Relaxed structures from a DFT study of Si on an outer site of N in free-standing monolayer MoSi2N4

They can include metastable forms and reference structures, such as a clean host or a free molecule. Learned potentials proposed many of the starting structures, and made any amorphous part.

A slab (Mo36N143Si73, charge +2, net moment 1 μB), relaxed in r2SCAN+rVV10:
252
Lattice="17.3378 0 0 -8.6689 15.015 0 0 0 23" pbc="T T F"
N 10.113 0.834 7.448
N 8.666 3.336 7.445
N 11.557 3.336 7.443
N -1.444 5.837 7.45
N 7.221 5.838 7.446
N 10.111 5.838 7.441
N 13.003 5.839 7.441
N -2.889 8.343 7.443
N 0.001 8.341 7.449
N 5.779 8.342 7.449
N 8.667 8.342 7.444
N 11.558 8.342 7.441
N -1.445 10.846 7.449
N 1.443 0.834 7.478
N 4.33 0.835 7.464
N 7.22 0.835 7.453
N 13.007 0.836 7.455
N 15.897 0.836 7.468
N 0 3.332 7.466
N 2.887 3.333 7.464
N 5.775 3.335 7.453
N 14.449 3.336 7.452
N 1.445 5.836 7.455
N 4.332 5.836 7.453
N 2.89 8.341 7.451
N -4.337 10.847 7.45
N 1.446 10.845 7.451
N 4.337 10.846 7.453
N 7.227 10.847 7.455
N 10.113 10.846 7.452
N -2.893 13.349 7.455
N -0.001 13.348 7.451
N 2.893 13.349 7.452
N -5.783 13.35 7.466
N 5.785 13.35 7.461
N 8.672 13.35 7.469
Si 5.776 1.668 7.937
Si 8.667 1.668 7.927
Si 11.559 1.669 7.928
Si 14.45 1.67 7.939
Si -1.445 4.169 7.936
Si 1.444 4.169 7.942
Si 4.332 4.169 7.937
Si 7.221 4.17 7.927
Si 10.112 4.17 7.922
Si 13.002 4.171 7.923
Si -2.89 6.673 7.922
Si 0 6.673 7.93
Si 2.889 6.672 7.932
Si 5.778 6.673 7.928
Si 8.667 6.673 7.922
Si 11.557 6.673 7.919
Si -4.335 9.176 7.922
Si -1.445 9.176 7.926
Si 1.446 9.176 7.93
Si 4.335 9.177 7.93
Si 7.224 9.176 7.928
Si 10.113 9.176 7.923
Si -5.781 11.68 7.936
Si -2.891 11.679 7.93
Si 0 11.679 7.93
Si 2.892 11.68 7.932
Si 5.782 11.681 7.936
Si 8.671 11.68 7.939
Si -4.337 14.182 7.942
Si -1.446 14.181 7.932
Si 1.446 14.181 7.93
Si 4.337 14.183 7.936
Si 7.228 14.183 7.949
Si 0 1.668 7.958
Si 2.888 1.668 7.953
Si -7.225 14.182 7.958
N 0.002 1.667 9.705
N 2.884 1.666 9.697
N 5.773 1.669 9.68
N 8.667 1.667 9.671
N 11.558 1.668 9.67
N 14.455 1.672 9.683
N -1.445 4.167 9.679
N 1.442 4.168 9.685
N 4.331 4.166 9.681
N 7.22 4.169 9.671
N 10.11 4.169 9.665
N 13 4.17 9.665
N -2.891 6.675 9.664
N 0 6.674 9.673
N 2.889 6.673 9.675
N 5.777 6.673 9.671
N 8.665 6.672 9.665
N 11.555 6.672 9.662
N -4.334 9.175 9.665
N -1.444 9.177 9.669
N 1.446 9.177 9.673
N 4.335 9.178 9.673
N 7.223 9.177 9.671
N 10.111 9.174 9.666
N -5.783 11.68 9.679
N -2.889 11.679 9.673
N 0.001 11.679 9.673
N 2.893 11.68 9.675
N 5.783 11.682 9.678
N 8.675 11.684 9.683
N -7.224 14.184 9.705
N -4.338 14.181 9.685
N -1.445 14.181 9.675
N 1.447 14.181 9.673
N 4.339 14.183 9.678
N 7.234 14.187 9.693
Mo 5.78 -0.001 10.917
Mo 8.67 0 10.911
Mo 11.56 0.001 10.912
Mo 14.45 0.003 10.921
Mo -1.443 2.505 10.936
Mo 1.441 2.504 10.938
Mo 4.331 2.501 10.929
Mo 7.224 2.502 10.912
Mo 10.112 2.503 10.906
Mo 13.001 2.505 10.909
Mo -0.004 5.009 10.915
Mo 2.889 5.007 10.917
Mo 5.778 5.006 10.912
Mo 8.666 5.004 10.905
Mo 11.554 5.005 10.902
Mo 14.441 5.008 10.903
Mo -1.447 7.509 10.907
Mo 1.444 7.51 10.913
Mo 4.334 7.509 10.911
Mo 7.223 7.507 10.907
Mo 10.111 7.504 10.902
Mo 13 7.506 10.9
Mo -2.889 10.008 10.907
Mo 0.001 10.011 10.911
Mo 2.891 10.012 10.912
Mo 5.78 10.011 10.912
Mo 8.67 10.007 10.91
Mo 11.558 10.003 10.903
Mo -7.221 12.513 10.936
Mo -4.333 12.508 10.915
Mo -1.443 12.512 10.913
Mo 1.447 12.513 10.912
Mo 4.337 12.515 10.916
Mo 7.228 12.514 10.921
Mo -5.78 15.011 10.937
Mo 0.006 0.005 10.952
N 8.671 1.669 12.147
N 11.555 1.671 12.147
N -1.462 4.189 12.146
N 7.224 4.171 12.148
N 10.11 4.171 12.143
N 12.995 4.176 12.142
N -2.898 6.677 12.14
N 5.78 6.675 12.148
N 8.667 6.671 12.143
N 11.554 6.671 12.139
N -4.336 9.168 12.14
N -1.445 9.176 12.147
N 7.225 9.172 12.147
N 10.113 9.167 12.143
N -5.772 11.655 12.146
N 0.017 1.671 12.211
N 2.871 1.658 12.178
N 5.784 1.669 12.154
N 14.437 1.675 12.153
N 1.443 4.183 12.158
N 4.337 4.174 12.155
N -0.003 6.679 12.151
N 2.891 6.678 12.152
N 1.446 9.178 12.151
N 4.336 9.178 12.15
N -2.887 11.673 12.151
N 0.002 11.678 12.15
N 2.891 11.68 12.152
N 5.781 11.678 12.155
N 8.669 11.667 12.154
N -7.213 14.196 12.211
N -4.325 14.174 12.158
N -1.44 14.18 12.152
N 1.447 14.182 12.15
N 4.335 14.184 12.155
N 7.223 14.181 12.163
Si 2.891 1.667 13.917
Si 5.795 1.669 13.897
Si 8.673 1.668 13.891
Si 11.551 1.671 13.89
Si 14.424 1.681 13.895
Si -1.479 4.219 13.884
Si 1.435 4.197 13.9
Si 4.342 4.183 13.897
Si 7.225 4.172 13.891
Si 10.109 4.171 13.885
Si 12.99 4.178 13.886
Si -2.901 6.686 13.883
Si -0.003 6.687 13.895
Si 2.892 6.684 13.895
Si 5.781 6.677 13.891
Si 8.666 6.67 13.886
Si 11.553 6.671 13.882
Si -4.329 9.16 13.883
Si -1.442 9.178 13.891
Si 1.448 9.181 13.894
Si 4.337 9.181 13.894
Si 7.222 9.169 13.89
Si 10.113 9.162 13.886
Si -5.755 11.625 13.884
Si -2.879 11.669 13.895
Si 0.007 11.679 13.894
Si 2.894 11.681 13.895
Si 5.783 11.68 13.899
Si 8.668 11.653 13.895
Si -4.315 14.16 13.9
Si -1.434 14.178 13.895
Si 1.45 14.181 13.894
Si 4.338 14.184 13.899
Si 7.232 14.187 13.904
Si -0.028 1.751 13.983
Si -7.164 14.117 13.981
N 4.365 0.823 14.37
N 7.236 0.833 14.375
N 10.113 0.835 14.373
N 12.987 0.839 14.376
N 15.848 0.844 14.376
N 5.782 3.339 14.376
N 8.668 3.337 14.37
N 11.55 3.34 14.368
N -0.044 3.443 14.376
N 2.894 3.366 14.371
N 14.431 3.353 14.368
N 7.223 5.839 14.37
N 10.11 5.838 14.366
N 12.996 5.845 14.364
N -1.462 5.875 14.372
N 1.446 5.863 14.378
N 4.339 5.85 14.375
N -2.887 8.344 14.369
N 5.779 8.341 14.373
N 8.667 8.334 14.368
N 11.559 8.334 14.364
N 0.003 8.352 14.374
N 2.893 8.35 14.375
N -4.312 10.812 14.372
N -1.435 10.842 14.374
N 1.451 10.848 14.375
N 4.337 10.847 14.376
N 7.221 10.83 14.377
N 10.119 10.823 14.369
N -5.709 13.256 14.376
N -2.867 13.335 14.378
N 0.01 13.346 14.375
N 2.893 13.348 14.376
N 5.781 13.348 14.379
N 8.656 13.307 14.376
Si 1.383 0.8 15.559

A slab (Mo36N143Si73, charge +1), relaxed in r2SCAN+rVV10:
252
Lattice="17.3378 0 0 -8.6689 15.015 0 0 0 23" pbc="T T F"
N 7.225 0.836 7.334
N 10.118 0.833 7.328
N 13.011 0.834 7.336
N 5.782 3.339 7.335
N 8.673 3.338 7.323
N 11.563 3.336 7.326
N 14.452 3.336 7.332
N -1.442 5.832 7.344
N 4.336 5.839 7.334
N 7.226 5.843 7.323
N 10.117 5.841 7.322
N 13.006 5.839 7.329
N -2.891 8.341 7.334
N -0.002 8.335 7.342
N 2.888 8.339 7.336
N 5.78 8.346 7.328
N 8.67 8.346 7.326
N 11.559 8.345 7.329
N -1.452 10.846 7.342
N 1.441 10.842 7.337
N 4.334 10.845 7.333
N 10.115 10.849 7.332
N -4.34 10.851 7.344
N 7.228 10.851 7.336
N -0.004 13.347 7.336
N 2.89 13.346 7.333
N 5.781 13.348 7.33
N 1.449 0.837 7.389
N 4.334 0.839 7.357
N 15.905 0.839 7.359
N 0.007 3.326 7.367
N 2.893 3.334 7.357
N 1.446 5.828 7.353
N -5.785 13.359 7.367
N -2.899 13.354 7.353
N 8.679 13.356 7.359
Si 5.785 1.673 7.831
Si 8.672 1.67 7.816
Si 11.56 1.669 7.818
Si 14.452 1.67 7.818
Si -1.442 4.165 7.825
Si 4.341 4.174 7.831
Si 7.229 4.174 7.815
Si 10.116 4.173 7.812
Si 13.004 4.172 7.818
Si -2.889 6.672 7.822
Si 0.002 6.668 7.835
Si 2.892 6.671 7.829
Si 5.782 6.676 7.816
Si 8.671 6.676 7.812
Si 11.56 6.674 7.815
Si -4.336 9.177 7.822
Si -1.447 9.175 7.828
Si 1.443 9.173 7.827
Si 4.333 9.175 7.821
Si 7.225 9.177 7.818
Si 10.114 9.177 7.818
Si -5.783 11.685 7.824
Si -2.894 11.684 7.835
Si -0.004 11.679 7.827
Si 2.887 11.677 7.823
Si 5.777 11.679 7.823
Si 8.672 11.681 7.817
Si -1.446 14.184 7.829
Si 1.443 14.181 7.821
Si 4.333 14.18 7.823
Si 7.223 14.181 7.82
Si 0.007 1.668 7.878
Si 2.897 1.673 7.851
Si 1.451 4.165 7.854
Si -7.221 14.188 7.878
Si -4.337 14.19 7.854
N 7.235 4.177 9.55
N 10.121 4.174 9.549
N 8.675 6.678 9.549
N 0.006 1.655 9.626
N 2.904 1.677 9.596
N 5.789 1.673 9.567
N 8.677 1.669 9.553
N 11.563 1.669 9.555
N 14.459 1.684 9.561
N -1.449 4.141 9.567
N 1.453 4.146 9.593
N 4.343 4.177 9.567
N 13.007 4.17 9.556
N -2.887 6.67 9.559
N 0.002 6.655 9.572
N 2.89 6.671 9.565
N 5.784 6.68 9.553
N 11.562 6.676 9.552
N -4.336 9.18 9.559
N -1.448 9.175 9.564
N 1.442 9.172 9.564
N 4.333 9.176 9.558
N 7.227 9.18 9.555
N 10.114 9.18 9.556
N -5.808 11.69 9.567
N -2.905 11.689 9.572
N -0.005 11.679 9.564
N 2.887 11.677 9.56
N 5.778 11.678 9.561
N 8.687 11.681 9.561
N -7.233 14.193 9.626
N -4.353 14.201 9.593
N -1.447 14.183 9.565
N 1.443 14.18 9.558
N 4.333 14.181 9.561
N 7.208 14.172 9.56
Mo 5.786 0.007 10.815
Mo 8.671 0.003 10.803
Mo 11.555 0.001 10.801
Mo 14.439 0.001 10.812
Mo 4.365 2.521 10.83
Mo 7.241 2.511 10.797
Mo 10.119 2.506 10.795
Mo 13.001 2.506 10.806
Mo 15.876 2.496 10.82
Mo 0.004 4.982 10.819
Mo 2.899 5.008 10.815
Mo 5.795 5.016 10.797
Mo 8.678 5.011 10.793
Mo 11.561 5.008 10.796
Mo 14.445 5.003 10.805
Mo -4.334 7.508 10.798
Mo -1.445 7.503 10.806
Mo 1.445 7.502 10.809
Mo 4.338 7.509 10.803
Mo 7.23 7.511 10.795
Mo 10.117 7.509 10.796
Mo -2.894 10.013 10.806
Mo -0.003 10.009 10.806
Mo 2.887 10.008 10.804
Mo 5.777 10.007 10.801
Mo 8.671 10.007 10.806
Mo 11.554 10.009 10.805
Mo -4.353 12.528 10.819
Mo -1.45 12.516 10.809
Mo 1.441 12.512 10.804
Mo 4.33 12.511 10.803
Mo 7.22 12.505 10.812
Mo 10.099 12.502 10.82
Mo 8.615 14.984 10.809
Mo 2.901 0.064 10.88
Mo 1.506 2.481 10.88
N 5.819 1.682 12.048
N 8.681 1.675 12.041
N 11.556 1.671 12.04
N -1.457 4.155 12.041
N 4.366 4.199 12.048
N 7.241 4.181 12.039
N 10.119 4.175 12.039
N 13 4.174 12.046
N -2.893 6.672 12.043
N 5.791 6.682 12.041
N 8.675 6.677 12.039
N 11.561 6.675 12.041
N -4.337 9.175 12.043
N -1.448 9.174 12.047
N 1.442 9.173 12.05
N 4.334 9.175 12.047
N 7.225 9.173 12.04
N 10.114 9.172 12.046
N -5.8 11.676 12.04
N -0.004 11.678 12.05
N 2.887 11.677 12.048
N 5.775 11.671 12.047
N 1.444 14.182 12.047
N 4.326 14.182 12.047
N 2.98 1.721 12.127
N 14.45 1.673 12.052
N 1.462 4.167 12.068
N -0.002 6.663 12.05
N 2.894 6.676 12.053
N -2.9 11.683 12.05
N 8.674 11.678 12.052
N -4.33 14.198 12.068
N -1.441 14.184 12.053
N 7.196 14.165 12.058
N 0.486 1.199 12.397
N -7.388 14.837 12.397
Si 5.828 1.681 13.784
Si 8.686 1.673 13.779
Si 11.551 1.671 13.779
Si 14.424 1.669 13.798
Si -1.462 4.175 13.78
Si 1.459 4.174 13.807
Si 4.369 4.208 13.784
Si 7.241 4.181 13.777
Si 10.117 4.175 13.776
Si 12.996 4.175 13.786
Si -2.895 6.675 13.782
Si -0.001 6.672 13.789
Si 2.893 6.677 13.793
Si 5.791 6.687 13.779
Si 8.674 6.675 13.776
Si 11.558 6.674 13.779
Si -4.336 9.171 13.782
Si -1.447 9.175 13.785
Si 1.441 9.174 13.787
Si 4.331 9.174 13.785
Si 7.222 9.169 13.779
Si 10.113 9.168 13.786
Si -5.785 11.662 13.78
Si -2.892 11.679 13.788
Si -0.004 11.677 13.787
Si 2.882 11.675 13.787
Si 5.768 11.669 13.787
Si 8.657 11.658 13.798
Si -4.325 14.192 13.807
Si -1.44 14.183 13.793
Si 1.441 14.179 13.785
Si 4.32 14.177 13.787
Si 7.203 14.169 13.816
Si 2.938 1.696 13.96
Si 0.04 1.611 14.189
N -0.026 3.36 14.235
N -5.772 13.313 14.234
Si -7.254 14.245 14.189
N 4.432 0.835 14.29
N 7.259 0.837 14.276
N 10.119 0.833 14.271
N 12.983 0.832 14.268
N 15.816 0.818 14.313
N 8.68 3.341 14.267
N 11.556 3.338 14.269
N 14.435 3.339 14.275
N 2.939 3.422 14.29
N 5.805 3.352 14.268
N -1.454 5.84 14.266
N 1.443 5.848 14.281
N 7.233 5.848 14.267
N 10.117 5.841 14.267
N 13 5.841 14.271
N 4.354 5.869 14.276
N -2.893 8.34 14.271
N -0.005 8.34 14.274
N 2.887 8.345 14.277
N 5.781 8.348 14.271
N 8.668 8.34 14.269
N 11.558 8.339 14.271
N -4.339 10.836 14.265
N -1.449 10.841 14.274
N 1.439 10.842 14.276
N 4.326 10.84 14.275
N 7.212 10.828 14.268
N 10.109 10.832 14.275
N -2.883 13.342 14.281
N 0.001 13.343 14.277
N 2.881 13.342 14.275
N 5.755 13.333 14.274
N 8.616 13.289 14.313
Si 1.564 0.903 15.678

A slab (Mo36N143Si73, charge +1), relaxed in r2SCAN+rVV10:
252
Lattice="17.3378 0 0 -8.6689 15.015 0 0 0 23" pbc="T T F"
N 1.445 0.835 7.52
N 4.327 0.836 7.503
N 7.219 0.835 7.481
N 10.114 0.833 7.471
N 13.009 0.835 7.481
N 15.9 0.836 7.503
N 0.003 3.33 7.503
N 2.887 3.33 7.503
N 5.775 3.335 7.481
N 8.667 3.336 7.466
N 11.56 3.336 7.466
N 14.452 3.335 7.48
N -1.442 5.835 7.481
N 1.445 5.832 7.49
N 4.332 5.835 7.481
N 7.222 5.839 7.466
N 10.114 5.84 7.462
N 13.005 5.839 7.466
N -2.889 8.343 7.471
N 0 8.339 7.479
N 2.889 8.339 7.479
N 5.778 8.343 7.471
N 8.668 8.344 7.466
N 11.559 8.344 7.466
N -4.337 10.849 7.481
N -1.447 10.846 7.479
N 1.445 10.845 7.479
N 4.337 10.846 7.479
N 7.227 10.849 7.481
N 10.114 10.849 7.48
N -0.003 13.348 7.479
N 2.892 13.348 7.479
N -5.784 13.353 7.503
N -2.896 13.351 7.49
N 5.786 13.351 7.49
N 8.674 13.353 7.503
Si 10.114 4.17 7.95
Si 8.668 6.674 7.95
Si 0.002 1.667 8.008
Si 2.887 1.667 8.008
Si 5.775 1.669 7.977
Si 8.667 1.668 7.958
Si 11.56 1.668 7.958
Si 14.453 1.669 7.976
Si -1.442 4.168 7.976
Si 1.445 4.166 7.991
Si 4.332 4.168 7.977
Si 7.222 4.17 7.955
Si 13.005 4.17 7.955
Si -2.888 6.673 7.958
Si 0.001 6.67 7.97
Si 2.889 6.67 7.97
Si 5.778 6.673 7.958
Si 11.559 6.674 7.95
Si -4.334 9.178 7.958
Si -1.445 9.176 7.963
Si 1.445 9.175 7.966
Si 4.334 9.176 7.963
Si 7.224 9.178 7.958
Si 10.114 9.178 7.955
Si -5.781 11.683 7.977
Si -2.892 11.681 7.97
Si -0.001 11.679 7.966
Si 2.891 11.679 7.966
Si 5.782 11.681 7.97
Si 8.671 11.683 7.976
Si -7.224 14.184 8.008
Si -4.339 14.184 7.991
Si -1.448 14.182 7.97
Si 1.445 14.181 7.963
Si 4.338 14.182 7.97
Si 7.229 14.184 7.991
N 0.006 1.665 9.75
N 2.884 1.666 9.75
N 5.772 1.669 9.715
N 8.669 1.667 9.696
N 11.559 1.667 9.696
N 14.456 1.669 9.715
N -1.442 4.165 9.715
N 1.445 4.163 9.73
N 4.331 4.165 9.715
N 7.225 4.171 9.693
N 10.114 4.171 9.688
N 13.003 4.171 9.693
N -2.888 6.675 9.696
N 0.002 6.672 9.708
N 2.888 6.672 9.708
N 5.778 6.675 9.696
N 8.669 6.674 9.688
N 11.559 6.674 9.688
N -4.332 9.177 9.696
N -1.443 9.177 9.702
N 1.445 9.176 9.705
N 4.333 9.177 9.702
N 7.222 9.177 9.696
N 10.114 9.176 9.693
N -5.783 11.685 9.715
N -2.89 11.681 9.708
N 0 11.679 9.705
N 2.89 11.679 9.705
N 5.78 11.681 9.708
N 8.673 11.685 9.715
N -7.224 14.188 9.75
N -4.342 14.186 9.73
N -1.447 14.181 9.709
N 1.445 14.18 9.702
N 4.336 14.181 9.708
N 7.231 14.185 9.729
Mo 8.67 0 10.941
Mo 11.557 0 10.941
Mo 7.227 2.505 10.935
Mo 10.114 2.503 10.931
Mo 13 2.505 10.935
Mo 5.783 5.007 10.935
Mo 8.671 5.006 10.927
Mo 11.557 5.006 10.928
Mo 14.445 5.007 10.935
Mo -4.335 7.508 10.931
Mo -1.445 7.509 10.941
Mo 1.445 7.509 10.947
Mo 4.335 7.509 10.941
Mo 7.225 7.508 10.93
Mo 10.114 7.506 10.927
Mo -2.889 10.01 10.941
Mo 0 10.011 10.943
Mo 2.889 10.011 10.943
Mo 5.778 10.01 10.941
Mo 8.67 10.006 10.935
Mo 11.558 10.007 10.935
Mo -1.444 12.513 10.947
Mo 1.445 12.512 10.943
Mo 4.334 12.513 10.947
Mo 0.004 0.003 10.996
Mo 2.886 0.003 10.996
Mo 5.781 0.001 10.954
Mo 14.447 0 10.954
Mo -1.442 2.502 10.973
Mo 1.445 2.499 10.996
Mo 4.332 2.502 10.973
Mo -0.001 5.007 10.954
Mo 2.89 5.007 10.954
Mo -7.224 12.516 10.973
Mo -4.334 12.512 10.954
Mo 7.223 12.511 10.954
N 5.801 1.676 12.181
N 8.675 1.673 12.172
N 11.553 1.673 12.172
N 14.427 1.676 12.18
N -1.462 4.187 12.18
N 1.445 4.185 12.2
N 4.352 4.187 12.181
N 7.233 4.176 12.17
N 10.114 4.173 12.166
N 12.995 4.176 12.17
N -2.896 6.677 12.172
N -0.003 6.679 12.186
N 2.893 6.679 12.186
N 5.786 6.677 12.172
N 8.671 6.673 12.166
N 11.557 6.673 12.166
N -4.335 9.17 12.172
N -1.445 9.176 12.181
N 1.445 9.178 12.184
N 4.335 9.176 12.18
N 7.225 9.169 12.172
N 10.114 9.167 12.17
N -5.775 11.657 12.181
N -2.887 11.674 12.186
N 0.001 11.678 12.184
N 2.888 11.678 12.184
N 5.776 11.673 12.185
N 8.664 11.656 12.18
N -4.323 14.175 12.2
N -1.439 14.181 12.186
N 1.445 14.182 12.181
N 4.328 14.181 12.186
N 7.212 14.174 12.199
N 0.006 1.665 12.252
N 2.884 1.666 12.253
N -7.224 14.188 12.252
Si 5.813 1.673 13.921
Si 8.68 1.671 13.913
Si 11.548 1.671 13.913
Si 14.415 1.673 13.921
Si -1.465 4.198 13.921
Si 1.445 4.18 13.948
Si 4.355 4.199 13.921
Si 7.233 4.176 13.912
Si 10.114 4.174 13.907
Si 12.995 4.176 13.912
Si -2.897 6.682 13.913
Si -0.002 6.679 13.929
Si 2.892 6.679 13.929
Si 5.787 6.682 13.913
Si 8.671 6.672 13.906
Si 11.556 6.672 13.907
Si -4.331 9.166 13.913
Si -1.444 9.177 13.922
Si 1.445 9.178 13.925
Si 4.334 9.177 13.922
Si 7.221 9.166 13.913
Si 10.114 9.166 13.912
Si -5.766 11.648 13.921
Si 8.656 11.647 13.921
Si -2.886 11.674 13.929
Si 0.001 11.678 13.925
Si 2.888 11.678 13.925
Si 5.776 11.674 13.929
Si -4.327 14.177 13.949
Si -1.439 14.181 13.929
Si 1.445 14.18 13.922
Si 4.329 14.181 13.929
Si 7.217 14.177 13.948
Si -0.017 1.679 14.056
Si 2.908 1.679 14.057
Si -7.224 14.16 14.056
N 4.421 0.829 14.409
N 7.255 0.836 14.405
N 10.114 0.835 14.402
N 12.973 0.836 14.405
N 15.806 0.829 14.408
N 5.799 3.348 14.399
N 8.676 3.341 14.395
N 11.552 3.34 14.395
N 14.429 3.348 14.399
N -0.038 3.415 14.408
N 2.929 3.416 14.409
N 7.231 5.844 14.395
N 10.114 5.839 14.392
N 12.997 5.844 14.395
N -1.461 5.865 14.405
N 1.445 5.861 14.415
N 4.351 5.866 14.405
N -2.889 8.342 14.402
N -0.001 8.349 14.409
N 2.89 8.349 14.409
N 5.779 8.342 14.401
N 8.669 8.334 14.395
N 11.559 8.334 14.395
N -4.32 10.818 14.405
N -1.439 10.841 14.409
N 1.445 10.845 14.41
N 4.329 10.841 14.409
N 7.21 10.817 14.405
N 10.114 10.822 14.398
N -5.731 13.275 14.409
N -2.871 13.336 14.415
N 0.006 13.344 14.41
N 2.884 13.344 14.409
N 5.76 13.336 14.415
N 8.621 13.275 14.408
Si 1.445 0.834 15.538
